Relaxed structures from a DFT study of these cases:
- bulk tetragonal (P4mm) PbZr0.5Ti0.5O3; ordered alloy, stress-free
- bulk fcc Pt; stress-free
- a shorted capacitor of tetragonal (P4mm) PbZr0.5Ti0.5O3 (001) between Pt(001) electrodes; 17 cation planes thick, ending in PbO, ordered alloy, fcc Pt strained to fit the film, abrupt single-domain model

They can include metastable forms, forms that only their symmetry keeps from distorting, and reference structures, such as a clean host or a free molecule. Many lattices were held, and may come from another functional. Learned potentials proposed many of the starting structures, and made any amorphous part.

A periodic stack of film and electrode (50 O, 18 Pb, 20 Pt, 8 Ti and 8 Zr atoms), relaxed in r2SCAN+rVV10 with its third lattice vector free:
104
Lattice="5.6398 0 0 0 5.6398 0 0 0 46.851" pbc="T T T"
Pb 0 0 0.015
Pb 2.82 2.82 0.015
O 1.357 1.462 1.575
O 4.282 1.462 1.575
O 1.357 4.177 1.575
O 4.282 4.177 1.575
Zr 2.82 0 1.84
Ti 0 2.82 1.953
O 0 2.82 3.705
O 2.82 0 3.824
Pb 0 0 4.221
Pb 2.82 2.82 4.221
O 1.362 1.458 5.786
O 4.278 1.458 5.786
O 1.362 4.181 5.786
O 4.278 4.181 5.786
Zr 2.82 0 6.099
Ti 0 2.82 6.162
O 0 2.82 7.92
O 2.82 0 8.087
Pb 0 0 8.468
Pb 2.82 2.82 8.468
O 1.362 1.458 10.033
O 4.278 1.458 10.033
O 1.362 4.181 10.033
O 4.278 4.181 10.033
Zr 2.82 0 10.348
Ti 0 2.82 10.41
O 0 2.82 12.167
O 2.82 0 12.339
Pb 0 0 12.718
Pb 2.82 2.82 12.718
O 1.362 1.458 14.283
O 4.278 1.458 14.283
O 1.362 4.181 14.283
O 4.278 4.181 14.283
Zr 2.82 0 14.598
Ti 0 2.82 14.661
O 0 2.82 16.418
O 2.82 0 16.589
Pb 0 0 16.969
Pb 2.82 2.82 16.969
O 1.362 1.458 18.535
O 4.278 1.458 18.535
O 1.362 4.181 18.535
O 4.278 4.181 18.535
Zr 2.82 0 18.85
Ti 0 2.82 18.913
O 0 2.82 20.67
O 2.82 0 20.841
Pb 0 0 21.221
Pb 2.82 2.82 21.221
O 1.362 1.458 22.787
O 4.278 1.458 22.787
O 1.362 4.181 22.787
O 4.278 4.181 22.787
Zr 2.82 0 23.102
Ti 0 2.82 23.165
O 0 2.82 24.923
O 2.82 0 25.092
Pb 0 0 25.471
Pb 2.82 2.82 25.471
O 1.362 1.458 27.037
O 4.278 1.458 27.037
O 1.362 4.181 27.037
O 4.278 4.181 27.037
Zr 2.82 0 27.354
Ti 0 2.82 27.412
O 0 2.82 29.171
O 2.82 0 29.343
Pb 0 0 29.717
Pb 2.82 2.82 29.717
O 1.361 1.459 31.279
O 4.279 1.459 31.279
O 1.361 4.181 31.279
O 4.279 4.181 31.279
Zr 2.82 0 31.626
Ti 0 2.82 31.65
O 0 2.82 33.428
O 2.82 0 33.625
Pb 0 0 33.916
Pb 2.82 2.82 33.916
Pt 0 0 36.549
Pt 2.82 0 36.475
Pt 0 2.82 36.531
Pt 2.82 2.82 36.549
Pt 1.415 1.405 38.452
Pt 4.225 1.405 38.452
Pt 1.415 4.235 38.452
Pt 4.225 4.235 38.452
Pt 0 0 40.401
Pt 2.82 0 40.359
Pt 0 2.82 40.35
Pt 2.82 2.82 40.401
Pt 1.412 1.408 42.293
Pt 4.228 1.408 42.293
Pt 1.412 4.232 42.293
Pt 4.228 4.232 42.293
Pt 0 0 44.126
Pt 2.82 2.82 44.126
Pt 2.82 0 44.413
Pt 0 2.82 44.352
O 0 2.82 46.293
O 2.82 0 46.422
